Relaxed structures from a DFT study of these cases:
- pentakis(dimethylamido)tantalum adsorbed on a full inhibitor layer of (dimethylamino)trimethylsilane (bound by SiMe3(NMe2) + H* → SiC3H9* + C2H7N; 2.8 per nm²) on amorphous SiO2 with 4.1 OH per nm²
- the reaction O-H* + Ta(NMe2)5 → O-Ta(NMe2)4* + HNMe2 (Ta(NMe2)5 = pentakis(dimethylamido)tantalum) at a full inhibitor layer of (dimethylamino)trimethylsilane (bound by SiMe3(NMe2) + H* → SiC3H9* + C2H7N; 2.8 per nm²) on amorphous SiO2 with 4.1 OH per nm²
- the reaction O-[C3H9Si]* + Ta(NMe2)5 → O-Ta(NMe2)4* + [C3H9Si]NMe2 (Ta(NMe2)5 = pentakis(dimethylamido)tantalum) at a full inhibitor layer of (dimethylamino)trimethylsilane (bound by SiMe3(NMe2) + H* → SiC3H9* + C2H7N; 2.8 per nm²) on amorphous SiO2 with 4.1 OH per nm²
- pentakis(dimethylamido)tantalum adsorbed on a full inhibitor layer of (dimethylamino)trimethylsilane (bound by SiMe3(NMe2) + H* → SiC3H9* + C2H7N; 2.8 per nm²), less one molecule per cell, on amorphous SiO2 with 4.1 OH per nm²
- the reaction O-H* + Ta(NMe2)5 → O-Ta(NMe2)4* + HNMe2 (Ta(NMe2)5 = pentakis(dimethylamido)tantalum) at a full inhibitor layer of (dimethylamino)trimethylsilane (bound by SiMe3(NMe2) + H* → SiC3H9* + C2H7N; 2.8 per nm²), less one molecule per cell, on amorphous SiO2 with 4.1 OH per nm²
- the reaction O-[C3H9Si]* + Ta(NMe2)5 → O-Ta(NMe2)4* + [C3H9Si]NMe2 (Ta(NMe2)5 = pentakis(dimethylamido)tantalum) at a full inhibitor layer of (dimethylamino)trimethylsilane (bound by SiMe3(NMe2) + H* → SiC3H9* + C2H7N; 2.8 per nm²), less one molecule per cell, on amorphous SiO2 with 4.1 OH per nm²

They can include metastable forms and reference structures, such as a clean host or a free molecule. Learned potentials proposed many of the starting structures, and made any amorphous part.

A slab (C9H36O60Si32), relaxed in r2SCAN+rVV10 with the first 34 atoms held:
137
Lattice="12.0481 0 0 -0.1842 12.0409 0 0 0 27.5" pbc="T T F"
H 6.495 8.504 6
H 1.397 2.37 6.221
H 5.891 4.253 6.189
H 11.44 11.547 6.235
O 0.269 11.591 6.618
O 0.771 2.226 6.933
O 8.161 3.645 7.092
H 10.633 4.226 7.212
Si 6.606 3.958 7.436
Si 6.571 8.685 7.449
Si 0.771 0.764 7.654
O 7.192 10.182 7.743
H 2.94 4.14 7.884
Si 9.444 3.98 8.027
O 5.941 2.668 8.148
O 7.549 7.546 8.092
O 5.076 8.57 8.086
O 2.237 0.405 8.21
O 6.488 5.182 8.481
O 9.145 0.083 8.704
O 11.695 0.874 8.784
O 9.067 5.368 8.81
O 3.884 10.753 8.875
O 9.703 2.679 8.951
Si 7.654 6.183 8.968
Si 7.948 10.878 9
Si 3.326 0.06 9.347
Si 10.2 1.178 9.301
Si 4.285 9.267 9.312
O 8.806 9.659 9.647
O 2.968 8.441 9.835
O 6.863 11.426 10.101
O 5.329 9.28 10.562
O 2.308 11.819 10.685
Si 3.013 4.302 9.327
O 3.041 5.898 9.452
O 4.472 1.16 9.661
Si 5.356 2.515 9.656
O 4.373 3.74 9.991
O 1.796 3.616 10.149
O 7.289 6.453 10.516
Si 2.86 7.019 10.569
O 6.542 2.638 10.758
O 10.337 1.099 10.907
Si 9.212 9.479 11.212
O 1.414 6.775 11.26
O 10.693 10.013 11.502
O 11.738 3.275 11.556
O 4.138 7.038 11.584
O 9.042 3.186 11.746
Si 1.306 3.326 11.669
O 9.007 7.962 11.704
Si 7.114 11.476 11.719
Si 10.451 2.374 11.916
Si 7.671 7.079 11.943
Si 4.971 8.406 11.919
Si 7.601 2.463 11.965
Si 1.994 0.294 12.13
O 7.899 0.88 12.071
O 8.204 10.368 12.091
O 1.97 1.929 12.201
O 0.31 11.832 12.373
O 6.41 7.963 12.53
O 1.717 4.582 12.642
Si 1.184 6.129 12.737
Si 11.379 10.639 12.827
O 5.916 11.215 12.782
O 3.991 9.257 12.877
O 7.985 5.952 13.047
O 11.727 6.135 13.334
O 2.741 11.623 13.256
O 10.691 1.877 13.424
O 7.069 2.877 13.439
O 0.183 9.395 13.418
O 1.946 7.223 13.684
O 10.299 11.316 13.848
Si 3.353 10.287 13.955
Si 1.134 8.482 14.363
Si 5.928 11.325 14.427
Si 10.209 0.762 14.493
Si 8.351 6.162 14.621
H 4.244 3.516 14.67
O 9.713 7.038 14.717
O 6.085 0.852 14.805
O 8.663 1.151 14.826
Si 7.258 1.952 14.776
H 5.199 5 14.78
H 6.633 7.554 14.82
H 1.876 1.803 14.926
Si 11.243 6.541 14.86
O 2.27 9.505 14.882
O 4.52 10.739 14.956
O 7.122 10.534 15.147
H 0.811 3.197 15.192
C 4.608 4.285 15.357
O 8.723 4.793 15.388
O 7.116 6.915 15.356
O 0.134 7.761 15.415
C 1.372 2.402 15.689
H 8.045 4.163 15.713
H 3.735 4.816 15.745
O 11.022 0.862 15.858
H 10.567 4.78 15.927
O 11.388 5.295 15.876
O 7.027 2.917 16.058
H 2.148 2.882 16.289
H 9.961 10.198 16.339
H 9.258 8.583 16.384
H 1.331 11.28 16.543
Si 5.611 3.554 16.742
Si 0.265 1.367 16.763
C 9.223 9.569 16.842
Si 7.532 10.318 16.767
H 4.405 1.388 16.937
H 6.169 8.262 17.114
H 8.566 0.553 17.348
C 0.959 11.886 17.372
H 6.81 0.469 17.53
H 6.729 5.643 17.466
H 5.244 9.724 17.489
C 4.68 2.2 17.615
C 6.228 9.253 17.562
C 7.555 11.955 17.66
H 11.138 3.265 17.84
H 9.529 9.471 17.888
H 2.002 0.111 17.994
H 3.758 2.613 18.035
C 6.195 4.828 17.957
H 0.295 11.257 17.97
C 11.627 2.351 18.185
H 5.255 1.783 18.443
H 5.344 5.264 18.485
H 6.456 9.124 18.624
H 10.896 1.765 18.747
H 6.856 4.379 18.703
H 7.669 11.76 18.731
H 0.372 2.647 18.876

A slab (C19H66N5O60Si32Ta), relaxed in r2SCAN+rVV10 with the first 34 atoms held:
183
Lattice="12.0481 0 0 -0.1842 12.0409 0 0 0 30" pbc="T T F"
H 6.495 8.504 6
H 1.397 2.37 6.221
H 5.891 4.253 6.189
H 11.44 11.547 6.236
O 0.269 11.591 6.618
O 0.771 2.226 6.933
O 8.161 3.645 7.092
H 10.633 4.226 7.212
Si 6.606 3.958 7.436
Si 6.571 8.685 7.449
Si 0.771 0.764 7.654
O 7.192 10.182 7.744
H 2.94 4.14 7.884
Si 9.444 3.98 8.027
O 5.941 2.668 8.148
O 7.549 7.546 8.092
O 5.076 8.57 8.086
O 2.237 0.405 8.21
O 6.488 5.182 8.481
O 9.145 0.083 8.704
O 11.695 0.874 8.784
O 9.067 5.368 8.81
O 3.884 10.753 8.875
O 9.703 2.679 8.951
Si 7.654 6.183 8.968
Si 7.948 10.878 9.001
Si 3.326 0.06 9.346
Si 10.2 1.178 9.301
Si 4.285 9.267 9.312
O 8.806 9.659 9.647
O 2.968 8.441 9.835
O 6.863 11.426 10.101
O 5.329 9.28 10.562
O 2.308 11.819 10.685
Si 3.01 4.318 9.334
O 2.983 5.908 9.511
O 4.465 1.171 9.663
Si 5.358 2.521 9.662
O 4.381 3.757 9.984
O 1.798 3.611 10.151
O 7.367 6.443 10.54
Si 2.814 7.041 10.626
O 6.546 2.633 10.774
O 10.375 1.109 10.902
Si 9.207 9.498 11.207
O 1.386 6.767 11.379
O 10.698 10.059 11.388
O 11.773 3.312 11.615
O 4.108 7.066 11.623
O 9.076 3.198 11.719
Si 1.351 3.356 11.688
O 9.056 7.99 11.738
Si 7.119 11.511 11.705
Si 10.484 2.379 11.901
Si 5.003 8.404 11.932
Si 7.634 2.471 11.963
Si 7.737 7.074 11.985
Si 2.016 0.339 12.115
O 7.97 0.893 12.058
O 8.166 10.362 12.08
O 2.027 1.968 12.215
O 0.306 11.939 12.323
O 6.437 7.921 12.516
O 1.814 4.589 12.667
Si 11.404 10.697 12.691
O 5.851 11.375 12.7
Si 1.252 6.117 12.892
O 4.07 9.298 12.909
O 8.149 5.984 13.09
O 0.298 9.494 13.222
O 2.764 11.671 13.227
O 10.701 1.884 13.418
O 7.134 2.889 13.448
O 1.98 7.331 13.715
O 10.241 11.31 13.651
O -0.088 5.918 13.805
Si 3.398 10.355 13.938
H 10.211 3.93 14.095
Si 1.154 8.629 14.287
Si 5.924 11.43 14.344
Si 10.231 0.696 14.422
O 9.425 4.132 14.609
Si 8.761 5.62 14.552
O 6.175 0.918 14.825
Si 7.366 2.012 14.814
H 4.293 2.711 14.796
O 8.742 1.152 14.894
H 9.466 9.118 14.939
O 2.293 9.616 14.863
O 7.142 10.562 14.872
O 4.536 10.867 14.945
H 0.973 2.816 15.007
H 4.581 4.445 14.993
O 9.868 6.707 15.017
Si 11.47 6.598 15.267
O 0.086 8.091 15.35
C 4.326 3.524 15.525
O 11.168 0.547 15.702
O 7.584 5.582 15.657
H 2.402 0.51 15.803
H 11.557 3.421 15.786
H 6.428 7.719 15.781
H 3.318 3.638 15.93
H 7.401 4.662 15.919
C 0.47 2.941 15.972
H 3.058 7.268 15.985
C 9.37 9.436 15.976
O 7.064 2.931 16.121
H 2.118 5.769 16.138
H 9.984 10.33 16.1
Si 7.606 9.85 16.298
H 1.048 3.635 16.571
O 11.876 5.891 16.636
C 6.456 8.424 16.613
H 9.787 8.652 16.6
C 1.812 0.3 16.698
Si 0.218 1.258 16.707
C 2.772 6.46 16.667
H 1.463 11.264 16.746
H 5.445 8.81 16.77
Si 5.556 3.146 16.868
H 3.698 5.935 16.929
H 4.837 0.789 17.227
H 10.251 4.323 17.214
H 6.742 7.86 17.505
H 11.567 10.038 17.461
H 8.008 11.984 17.517
H 2.422 0.577 17.561
H 6.087 5.484 17.608
H 0.984 9.118 17.74
C 7.401 11.089 17.68
H 3.261 8.761 17.76
H 6.356 11.392 17.757
C 5.076 1.648 17.854
N 2.138 6.984 17.864
H 2.378 4.322 17.997
H 8.732 4.205 18.131
C 5.78 4.548 18.078
C 9.811 4.375 18.204
H 9.702 6.378 18.161
C 0.041 9.411 18.193
C 11.462 1.107 18.382
H 10.488 1.599 18.402
H 4.19 1.894 18.447
C 3.055 7.942 18.466
N 11.266 8.245 18.521
H 11.287 0.042 18.558
H 5.869 1.369 18.551
H 4.839 4.724 18.606
Ta 0.329 6.504 18.578
H 9.749 9.683 18.595
H 7.681 10.659 18.645
H 1.708 2.845 18.694
H 4.021 7.471 18.697
H 10.254 3.608 18.831
H 6.524 4.276 18.832
N 10.099 5.692 18.798
H 9.157 8.053 18.801
C 1.929 3.903 18.895
C 9.994 8.715 19.039
H 0.26 10.035 19.073
H 0.016 1.481 19.209
N 0.752 4.642 19.299
H 2.64 8.371 19.373
H 2.698 3.913 19.688
H 8.318 5.912 19.954
C 9.399 5.811 20.094
H 9.979 8.862 20.13
H 11.633 3.212 20.372
C 0.216 4.097 20.529
N 0.883 7.139 20.454
H 2.425 5.699 20.638
H 9.583 4.908 20.672
H 9.772 6.664 20.657
H 11.702 8.823 20.777
H 11.68 4.847 21.061
H 1.028 3.785 21.202
C 1.973 6.514 21.194
C 0.504 8.315 21.211
H 1.334 9.039 21.277
H 2.76 7.252 21.406
H 1.632 6.136 22.168
H 0.254 8.042 22.247

A slab (C17H59N4O60Si32Ta), relaxed in r2SCAN+rVV10 with the first 34 atoms held:
173
Lattice="12.0481 0 0 -0.1842 12.0409 0 0 0 30" pbc="T T F"
H 6.495 8.504 6
H 1.397 2.37 6.221
H 5.891 4.253 6.189
H 11.44 11.547 6.236
O 0.269 11.591 6.618
O 0.771 2.226 6.933
O 8.161 3.645 7.092
H 10.633 4.226 7.212
Si 6.606 3.958 7.436
Si 6.571 8.685 7.449
Si 0.771 0.764 7.654
O 7.192 10.182 7.744
H 2.94 4.14 7.884
Si 9.444 3.98 8.027
O 5.941 2.668 8.148
O 7.549 7.546 8.092
O 5.076 8.57 8.086
O 2.237 0.405 8.21
O 6.488 5.182 8.481
O 9.145 0.083 8.704
O 11.695 0.874 8.784
O 9.067 5.368 8.81
O 3.884 10.753 8.875
O 9.703 2.679 8.951
Si 7.654 6.183 8.968
Si 7.948 10.878 9.001
Si 3.326 0.06 9.346
Si 10.2 1.178 9.301
Si 4.285 9.267 9.312
O 8.806 9.659 9.647
O 2.968 8.441 9.835
O 6.863 11.426 10.101
O 5.329 9.28 10.562
O 2.308 11.819 10.685
Si 3.005 4.316 9.333
O 2.967 5.906 9.51
O 4.462 1.173 9.663
Si 5.354 2.525 9.659
O 4.378 3.761 9.981
O 1.798 3.601 10.148
O 7.352 6.454 10.531
Si 2.817 7.041 10.624
O 6.539 2.64 10.768
O 10.37 1.112 10.904
Si 9.21 9.501 11.209
O 1.392 6.781 11.388
O 10.694 10.068 11.422
O 11.763 3.318 11.592
O 4.117 7.056 11.613
O 9.062 3.202 11.713
Si 1.339 3.348 11.681
O 9.052 7.99 11.732
Si 7.121 11.507 11.707
Si 10.473 2.393 11.895
Si 5.003 8.398 11.926
Si 7.621 2.477 11.961
Si 7.73 7.077 11.973
Si 2.019 0.329 12.121
O 7.95 0.897 12.055
O 8.181 10.373 12.086
O 2.009 1.959 12.214
O 0.32 11.906 12.348
O 6.438 7.928 12.514
O 1.799 4.581 12.662
Si 11.397 10.689 12.735
O 5.87 11.329 12.718
Si 1.241 6.108 12.887
O 4.053 9.283 12.893
O 8.13 5.959 13.049
O 2.778 11.668 13.232
O 0.245 9.453 13.278
O 10.705 1.908 13.412
O 7.111 2.896 13.441
O 1.97 7.295 13.749
O 10.275 11.334 13.723
O 11.919 5.922 13.757
Si 3.401 10.34 13.93
H 10.248 3.95 14.194
Si 1.14 8.596 14.318
Si 10.229 0.747 14.441
Si 5.939 11.403 14.362
Si 8.736 5.633 14.52
H 4.384 3.111 14.601
O 9.415 4.157 14.624
O 6.156 0.904 14.806
Si 7.338 2.011 14.802
O 2.286 9.599 14.845
O 8.716 1.159 14.859
H 4.932 4.761 14.923
O 9.822 6.765 14.942
O 7.16 10.553 14.929
O 4.546 10.824 14.944
H 9.598 9.299 15.117
H 1.332 2.48 15.236
Si 11.411 6.567 15.222
C 4.478 3.876 15.377
O 0.1 8.024 15.401
O 7.533 5.608 15.599
H 3.466 4.131 15.693
O 11.119 0.724 15.751
H 7.418 4.706 15.941
O 7.045 2.919 16.115
H 2.862 6.954 16.07
H 6.627 7.715 16.193
C 9.437 9.527 16.169
H 1.856 11.688 16.238
C 1.04 2.651 16.279
H 0.413 3.545 16.327
Si 7.655 9.98 16.409
H 10.098 10.357 16.432
O 11.734 5.753 16.556
H 9.752 8.651 16.731
H 1.955 2.841 16.84
Si 5.525 3.251 16.782
H 2.228 5.463 16.755
H 5.492 8.916 16.834
H 4.574 0.948 16.901
Si 0.169 1.134 16.901
C 6.529 8.568 16.866
C 2.682 6.422 17.012
C 1.186 11.772 17.095
H 2.363 9.086 17.192
H 0.659 10.819 17.196
H 8.185 0.196 17.398
H 3.658 6.235 17.479
C 4.783 1.756 17.603
H 6.115 5.506 17.696
H 8.695 6.746 17.711
C 7.455 11.332 17.678
H 6.402 11.592 17.805
N 1.815 7.182 17.892
H 6.729 8.215 17.882
H 1.809 11.904 17.984
H 3.839 2.046 18.075
C 5.856 4.527 18.102
H 9.658 5.337 18.116
C 2.306 8.523 18.128
H 5.436 1.378 18.392
H 10.552 2.159 18.426
H 10.596 0.394 18.55
C 11.215 1.292 18.457
Ta 0.167 6.311 18.503
C 9.326 6.31 18.494
H 2.337 4.192 18.563
H 3.314 8.502 18.564
H 6.683 4.192 18.736
H 4.981 4.643 18.747
H 9.424 8.99 18.674
H 7.83 11.005 18.653
N 10.464 7.167 18.802
H 1.646 9.051 18.815
N 0.327 4.423 19.162
H 11.834 1.357 19.352
H 1.646 2.788 19.377
C 1.66 3.886 19.363
H 8.708 6.141 19.388
C 10.076 8.443 19.359
H 10.958 9.054 19.555
H 2.778 6.915 20.093
H 10.544 4.566 20.206
C 11.542 4.135 20.319
H 2.091 4.224 20.319
H 9.526 8.317 20.301
N 0.688 7.026 20.37
H 11.415 3.058 20.455
C 2.051 7.193 20.852
H -0.063 4.547 21.237
H 2.252 8.231 21.161
H 10.829 6.936 21.272
C 11.844 7.257 21.494
H 2.229 6.566 21.737
H 11.814 8.319 21.785
H 0.133 6.702 22.381

A slab (C9H36O60Si32), relaxed in r2SCAN+rVV10 with the first 34 atoms held:
137
Lattice="12.0481 0 0 -0.1842 12.0409 0 0 0 27.5" pbc="T T F"
H 6.495 8.504 6
H 1.397 2.37 6.221
H 5.891 4.253 6.189
H 11.44 11.547 6.235
O 0.269 11.591 6.618
O 0.771 2.226 6.933
O 8.161 3.645 7.092
H 10.633 4.226 7.212
Si 6.606 3.958 7.436
Si 6.571 8.685 7.449
Si 0.771 0.764 7.654
O 7.192 10.182 7.743
H 2.94 4.14 7.884
Si 9.444 3.98 8.027
O 5.941 2.668 8.148
O 7.549 7.546 8.092
O 5.076 8.57 8.086
O 2.237 0.405 8.21
O 6.488 5.182 8.481
O 9.145 0.083 8.704
O 11.695 0.874 8.784
O 9.067 5.368 8.81
O 3.884 10.753 8.875
O 9.703 2.679 8.951
Si 7.654 6.183 8.968
Si 7.948 10.878 9
Si 3.326 0.06 9.347
Si 10.2 1.178 9.301
Si 4.285 9.267 9.312
O 8.806 9.659 9.647
O 2.968 8.441 9.835
O 6.863 11.426 10.101
O 5.329 9.28 10.562
O 2.308 11.819 10.685
Si 3.013 4.302 9.327
O 3.041 5.898 9.452
O 4.471 1.16 9.661
Si 5.356 2.515 9.656
O 4.373 3.74 9.991
O 1.796 3.616 10.148
O 7.29 6.453 10.516
Si 2.86 7.019 10.569
O 6.543 2.637 10.757
O 10.337 1.1 10.907
Si 9.212 9.48 11.212
O 1.414 6.774 11.259
O 10.692 10.014 11.502
O 11.738 3.276 11.555
O 4.138 7.038 11.585
O 9.041 3.187 11.744
Si 1.306 3.326 11.668
O 9.008 7.962 11.704
Si 7.114 11.476 11.719
Si 10.451 2.375 11.916
Si 7.672 7.078 11.943
Si 4.971 8.406 11.919
Si 7.601 2.464 11.964
Si 1.994 0.294 12.13
O 7.899 0.88 12.072
O 8.203 10.368 12.091
O 1.97 1.929 12.2
O 0.309 11.832 12.374
O 6.41 7.962 12.531
O 1.718 4.583 12.642
Si 1.185 6.13 12.737
Si 11.377 10.641 12.829
O 5.916 11.216 12.782
O 3.992 9.257 12.878
O 7.987 5.952 13.046
O 11.728 6.133 13.335
O 2.741 11.624 13.255
O 10.689 1.879 13.424
O 7.069 2.879 13.438
O 0.18 9.397 13.421
O 1.946 7.225 13.683
O 10.296 11.319 13.847
Si 3.353 10.288 13.955
Si 1.133 8.483 14.364
Si 5.928 11.327 14.427
Si 10.208 0.764 14.493
Si 8.353 6.161 14.621
H 4.245 3.535 14.656
O 9.715 7.037 14.719
O 6.084 0.855 14.803
O 8.663 1.155 14.829
Si 7.257 1.955 14.775
H 5.205 5.015 14.772
H 6.632 7.549 14.817
H 1.888 1.817 14.931
Si 11.245 6.539 14.861
O 2.27 9.506 14.882
O 4.519 10.741 14.956
O 7.122 10.538 15.147
H 0.792 3.193 15.159
C 4.611 4.3 15.346
O 8.724 4.791 15.388
O 7.117 6.913 15.354
O 0.135 7.759 15.416
C 1.364 2.42 15.677
H 8.044 4.164 15.713
H 3.738 4.833 15.734
O 11.025 0.862 15.856
H 10.568 4.779 15.928
O 11.389 5.294 15.878
O 7.022 2.921 16.056
H 2.122 2.927 16.276
H 9.307 8.658 16.295
H 9.977 10.284 16.406
H 1.349 11.303 16.545
Si 5.605 3.562 16.734
Si 0.266 1.381 16.757
C 9.239 9.602 16.832
Si 7.536 10.323 16.765
H 4.389 1.401 16.919
H 6.227 8.235 17.133
H 8.524 0.577 17.347
C 0.972 11.91 17.372
H 6.771 0.45 17.545
H 6.735 5.641 17.47
H 5.253 9.678 17.457
C 4.662 2.211 17.599
C 6.248 9.238 17.56
C 7.531 11.958 17.664
H 11.123 3.272 17.831
H 9.518 9.421 17.874
H 2.013 0.144 17.993
H 3.739 2.627 18.013
C 6.188 4.831 17.954
H 0.313 11.278 17.973
C 11.623 2.365 18.177
H 5.23 1.792 18.431
H 5.335 5.276 18.473
H 6.459 9.14 18.629
H 10.9 1.773 18.744
H 6.835 4.376 18.708
H 7.66 11.763 18.733
H 0.367 2.672 18.864

A slab (C19H66N5O60Si32Ta), relaxed in r2SCAN+rVV10 with the first 34 atoms held:
183
Lattice="12.0481 0 0 -0.1842 12.0409 0 0 0 30" pbc="T T F"
H 6.495 8.504 6
H 1.397 2.37 6.221
H 5.891 4.253 6.189
H 11.44 11.547 6.236
O 0.269 11.591 6.618
O 0.771 2.226 6.933
O 8.161 3.645 7.092
H 10.633 4.226 7.212
Si 6.606 3.958 7.436
Si 6.571 8.685 7.449
Si 0.771 0.764 7.654
O 7.192 10.182 7.744
H 2.94 4.14 7.884
Si 9.444 3.98 8.027
O 5.941 2.668 8.148
O 7.549 7.546 8.092
O 5.076 8.57 8.086
O 2.237 0.405 8.21
O 6.488 5.182 8.481
O 9.145 0.083 8.704
O 11.695 0.874 8.784
O 9.067 5.368 8.81
O 3.884 10.753 8.875
O 9.703 2.679 8.951
Si 7.654 6.183 8.968
Si 7.948 10.878 9.001
Si 3.326 0.06 9.346
Si 10.2 1.178 9.301
Si 4.285 9.267 9.312
O 8.806 9.659 9.647
O 2.968 8.441 9.835
O 6.863 11.426 10.101
O 5.329 9.28 10.562
O 2.308 11.819 10.685
Si 3.011 4.303 9.329
O 3.062 5.899 9.465
O 4.481 1.154 9.663
Si 5.364 2.512 9.666
O 4.363 3.725 9.995
O 1.773 3.643 10.146
O 7.28 6.468 10.507
Si 2.869 7.023 10.576
O 6.533 2.646 10.797
O 10.349 1.101 10.903
Si 9.2 9.47 11.208
O 1.428 6.773 11.274
O 10.687 9.999 11.447
O 11.725 3.278 11.596
O 4.13 7.058 11.61
Si 1.291 3.334 11.665
O 9.016 7.953 11.709
Si 7.118 11.479 11.726
O 9.052 3.17 11.803
Si 7.68 7.069 11.939
Si 4.989 8.412 11.929
O 7.947 0.869 12.021
Si 10.457 2.339 11.955
Si 7.609 2.442 11.995
Si 1.964 0.313 12.103
O 8.178 10.341 12.097
O 1.962 1.94 12.178
O 0.282 11.84 12.304
O 6.419 7.938 12.536
O 1.727 4.572 12.653
Si 1.204 6.116 12.745
Si 11.419 10.597 12.755
O 5.939 11.309 12.839
O 4.044 9.299 12.899
O 8.028 5.892 12.974
O 0.291 9.353 13.243
O 2.694 11.644 13.228
O 11.74 6.137 13.327
O 10.73 1.779 13.435
O 7.092 2.771 13.502
O 1.969 7.188 13.717
O 10.367 11.188 13.837
Si 3.326 10.332 13.925
Si 1.155 8.49 14.3
Si 10.3 0.631 14.506
Si 8.542 5.824 14.507
Si 5.887 11.35 14.486
O 9.718 6.926 14.739
O 8.718 0.94 14.76
Si 7.399 1.864 14.833
H 2.187 2.273 14.806
O 2.268 9.514 14.846
O 9.213 4.403 14.912
Si 11.288 6.56 14.855
O 6.172 0.833 15.007
H 5.215 7.828 15.037
O 4.413 10.89 14.955
H 0.465 2.506 15.152
H 6.625 6.722 15.249
O 6.898 10.345 15.236
O 0.093 7.862 15.354
H 8.647 3.861 15.501
O 7.304 6.091 15.505
C 1.457 2.491 15.597
H 5.255 4.944 15.716
H 4.451 3.381 15.798
H 11.009 4.636 15.815
O 11.118 0.718 15.858
O 11.608 5.388 15.924
H 1.684 3.5 15.973
O 7.465 2.842 16.124
C 5.199 8.134 16.089
H 4.206 8.558 16.25
H 3.592 1.132 16.337
C 4.946 4.151 16.393
H 8.762 8.397 16.398
Si 6.498 9.405 16.566
N 1.547 1.497 16.653
H 5.274 7.241 16.715
C 2.913 1.45 17.141
H 4.205 4.561 17.084
H 9.176 11.486 17.118
C 8.069 8.651 17.2
H 2.335 10.86 17.16
Si 6.411 3.445 17.296
H 1.796 9.199 17.363
H 8.441 0.896 17.52
H 3.25 2.435 17.482
Ta 0.061 0.506 17.589
H 2.003 5.493 17.593
H 11.404 8.794 17.591
H 4.767 10.868 17.579
H 7.865 5.431 17.695
H 1.304 7.098 17.676
H 3.056 6.902 17.761
H 7.862 7.741 17.767
C 1.719 10.208 17.776
N 0.334 10.653 17.787
C 9.125 0.14 17.925
H 5.511 1.205 17.87
H 8.565 9.353 17.87
C 5.708 10.425 17.911
H 3.015 0.759 17.976
C 2.102 6.47 18.076
C 7.359 4.687 18.306
C 11.485 9.629 18.296
H 6.352 11.222 18.281
C 5.918 2.051 18.422
H 11.716 5.654 18.435
N 10.318 0.726 18.503
H 10.491 10.039 18.464
H 8.398 11.623 18.702
H 1.427 3.056 18.765
H 5.483 9.769 18.758
H 2.13 10.187 18.795
H 8.096 4.192 18.942
H 6.767 1.699 19.012
H 6.665 5.214 18.968
H 5.15 2.393 19.122
N 0.91 1.097 19.322
H 9.289 2.407 19.26
H 11.852 9.229 19.252
C 11.417 5.548 19.477
C 9.945 1.592 19.601
C 1.422 2.408 19.643
H 10.939 4.563 19.587
H 10.645 6.305 19.69
H 3.532 4.325 19.834
Si 2.043 6.316 19.933
H 2.445 2.349 20.043
H 10.821 2.039 20.064
H 0.301 11.322 20.302
H 9.386 1.037 20.369
H 0.817 2.908 20.414
N 0.504 5.663 20.365
H 3.279 8.42 20.442
C 0.861 0.28 20.521
C 3.435 5.189 20.494
H 4.387 5.727 20.486
H 1.541 8.677 20.612
C 2.347 7.963 20.785
H 1.862 0.185 20.967
H 0.21 0.724 21.288
H 3.286 4.813 21.509
C 0.147 5.482 21.753
H 11.729 4.499 21.916
H 2.437 7.824 21.866
H 11.479 6.242 22.101
H 1.029 5.536 22.395
